Relaxed structures from a DFT study of the gas-phase protolysis Pt(CH3)3Cp + HCOOH → Pt(HCOO)(CH3)2Cp + CH4

They can include metastable forms and fragments. Learned potentials proposed many of the starting structures.

A free molecule (8 C, 12 H, 2 O and 1 Pt atoms, singlet), relaxed in ωB97X-D3(BJ):
23
pbc="F F F"
Pt 0.055 -0.096 -0.167
C 0.843 0.356 -2.003
H 1.859 -0.052 -2.105
H 0.87 1.452 -2.098
H 0.191 -0.055 -2.783
C 0.131 -2.023 -0.858
H -0.415 -2.084 -1.807
H -0.364 -2.666 -0.116
H 1.172 -2.349 -0.999
C 1.715 0.057 1.175
H 2.702 -0.344 0.947
C 0.691 -0.599 1.967
H 0.72 -1.635 2.303
C -0.384 0.29 2.106
H -1.348 0.085 2.568
C -0.01 1.556 1.499
H -0.654 2.431 1.443
C 1.291 1.433 0.993
H 1.854 2.202 0.463
O -1.73 -0.043 -1.167
C -2.748 0.531 -0.599
H -3.646 0.483 -1.257
O -2.794 1.068 0.494
